Relaxed surfaces of Zr5Ag2H8 (I4/mmm)

Miller indices refer to the conventional cell with roughly a = 3.5 Å, c = 26.9 Å. A slab's termination, or an adsorbate's site, needn't be the most stable one. Unless it was free, the lattice is the bulk crystal's, which may come from another functional.

A (001) slab (2 Ag, 8 H and 5 Zr atoms), relaxed in PBEsol:
15
Lattice="3.4997 0 0 0 3.4997 0 0 0 26.8756" pbc="T T F"
Ag 0 0 7.47
Zr 1.75 1.75 9.02
H 1.75 0 10.121
H 0 1.75 10.121
Zr 0 0 11.283
H 1.75 0 12.348
H 0 1.75 12.348
Zr 1.75 1.75 13.438
H 1.75 0 14.528
H 0 1.75 14.528
Zr 0 0 15.592
H 1.75 0 16.755
H 0 1.75 16.755
Zr 1.75 1.75 17.856
Ag 0 0 19.406

A (107) slab (8 Ag, 32 H and 20 Zr atoms), relaxed in PBEsol:
60
Lattice="3.4997 0 0 -1.7498 18.0443 0 0 0 24.604" pbc="T T F"
H 1.75 0.211 7.429
H 0.001 3.048 7.509
H 1.751 5.827 7.694
H 0.001 8.582 7.918
Zr 0.001 1.096 8.267
Ag 1.751 13.897 8.284
Zr 1.751 3.88 8.414
Zr 0 16.38 8.354
Zr 0.001 6.631 8.612
Ag 0.001 11.672 8.561
Zr 1.751 9.343 8.837
H 1.75 17.16 8.832
H 1.75 1.897 8.913
H 0.001 4.647 9.122
H 1.751 7.39 9.377
H 0 0.64 10.24
H 0 15.85 10.251
H 1.75 3.441 10.389
H 0 6.235 10.625
Zr 0.001 13.833 10.575
Ag 1.75 11.488 10.801
Zr 1.75 1.395 10.949
Zr 1.75 16.703 10.926
Zr 0 4.2 11.163
Ag 0 9.288 11.189
H 1.75 14.64 11.376
Zr 1.75 6.966 11.462
H 0 17.496 11.631
H 0 2.232 11.685
H 1.75 4.988 11.975
H -0.001 13.51 12.629
H 1.75 16.267 12.919
H 1.75 1.002 12.973
Zr 0 11.533 13.142
H -0.001 3.858 13.228
Ag 1.749 9.211 13.415
Zr 1.749 14.298 13.44
Zr 0 1.796 13.678
Zr 0 17.104 13.655
Ag 0 7.011 13.803
Zr 1.749 4.665 14.029
H 1.75 12.263 13.979
H -0.001 15.057 14.215
H 1.75 2.648 14.353
H 1.75 17.859 14.364
H -0.001 11.109 15.227
H 1.749 13.851 15.482
H -0.001 16.601 15.691
H 0 1.339 15.772
Zr -0.001 9.155 15.767
Ag 1.749 6.827 16.043
Zr 1.749 11.867 15.992
Zr 1.75 2.118 16.25
Zr -0.001 14.618 16.19
Ag -0.001 4.601 16.319
Zr 1.749 17.402 16.337
H 1.749 9.917 16.686
H -0.001 12.671 16.91
H 1.749 15.45 17.095
H 1.749 0.243 17.175

A (105) slab (8 Ag, 32 H and 20 Zr atoms), relaxed in PBEsol:
60
Lattice="3.4997 0 0 -1.7498 15.878 0 0 0 25.9789" pbc="T T F"
H 1.75 2.779 7.462
H 1.75 15.792 7.468
Ag 1.75 5.918 7.743
H 0 13.013 7.74
H 1.75 10.262 8.126
Zr 1.75 0.842 8.241
Zr 0 3.665 8.291
Zr 1.75 13.975 8.498
Zr 0 11.245 8.839
H 0 1.732 8.868
H 0 14.861 9.052
Zr 1.75 8.529 9.256
H 1.75 12.127 9.369
H 0 9.38 9.697
Ag 0 6.215 9.882
H 1.75 0.845 10.274
H 1.75 13.888 10.517
Ag 1.75 4.073 10.574
H 0 11.126 10.865
Zr 0 1.783 10.957
Zr 0 14.769 11.129
H 1.75 8.32 11.266
Zr 1.75 12.005 11.478
H 1.75 15.726 11.7
Zr 0 9.264 11.842
H 0 12.928 12.065
Zr 1.75 6.486 12.253
H 1.75 10.176 12.436
Ag 0 4.182 12.746
H 0 7.398 12.775
Ag 1.75 2.055 13.233
H 0 14.716 13.203
H 1.75 11.938 13.543
Zr 1.75 15.629 13.726
H 0 9.186 13.914
Zr 0 12.85 14.137
H 1.75 6.388 14.279
Zr 1.75 10.109 14.501
H 1.75 13.794 14.713
Zr 0 7.345 14.85
Zr 1.75 4.453 15.022
H 0 10.988 15.114
Ag 0 2.163 15.405
H 1.75 8.226 15.462
H 0 5.391 15.705
Ag 1.75 0.021 16.097
H 0 12.734 16.282
H 1.75 9.987 16.61
Zr 1.75 13.585 16.723
H 0 7.253 16.927
H 1.75 4.504 17.111
Zr 0 10.869 17.139
Zr 1.75 8.139 17.481
Zr 1.75 2.571 17.688
Zr 0 5.394 17.738
H 1.75 11.853 17.853
Ag 0 0.318 18.235
H 0 9.101 18.238
H 0 3.457 18.517
H 1.749 6.322 18.511

A (103) slab (8 Ag, 32 H and 20 Zr atoms), relaxed in PBEsol:
60
Lattice="3.4997 0 0 -1.7498 14.2521 0 0 0 28.8457" pbc="T T F"
H 1.75 2.79 7.502
H 0 0.044 8.055
Zr 0 3.634 8.363
Zr 1.75 1.08 8.718
H 0 11.657 8.856
Ag 0 6.712 9.138
H 0 1.965 9.328
Zr 1.75 12.723 9.425
H 1.75 9.131 9.758
H 0 13.689 9.87
Ag 1.75 4.887 10.296
Zr 0 10.133 10.281
H 1.75 1.628 10.714
H 1.75 11.129 10.684
Zr 0 2.757 11.241
Zr 1.75 7.68 11.184
H 1.75 13.165 11.411
H 0 8.593 11.626
Zr 0 14.164 11.872
H 0 0.966 12.269
H 0 10.57 12.281
Ag 0 5.602 12.401
Zr 1.75 11.563 12.741
H 1.75 7.96 13.247
H 0 12.577 13.16
Ag 1.75 3.632 13.382
Zr 0 9.008 13.664
H 1.75 0.418 13.882
H 1.75 10.012 14.082
Zr 0 1.439 14.244
Zr 1.75 6.368 14.602
H 1.75 12.047 14.764
H 0 7.389 14.964
Zr 0 13.051 15.182
Ag 0 4.175 15.464
H 1.75 14.099 15.598
H 0 9.482 15.685
Zr 1.75 10.496 16.105
Ag 1.75 2.205 16.445
H 1.75 6.841 16.577
H 0 11.489 16.565
Zr 0 7.895 16.974
H 0 13.466 17.22
H 1.75 8.894 17.435
Zr 1.75 5.05 17.604
Zr 0 0.127 17.662
H 0 6.179 18.132
H 1.75 10.93 18.162
Ag 0 2.919 18.549
Zr 0 11.926 18.565
H 0 8.37 18.976
H 1.75 12.928 19.088
Zr 1.75 9.336 19.421
H 1.75 5.842 19.517
Ag 1.75 1.095 19.708
H 0 10.402 19.99
Zr 0 6.727 20.128
Zr 1.75 4.173 20.482
H 1.75 7.763 20.791
H 0 5.017 21.343
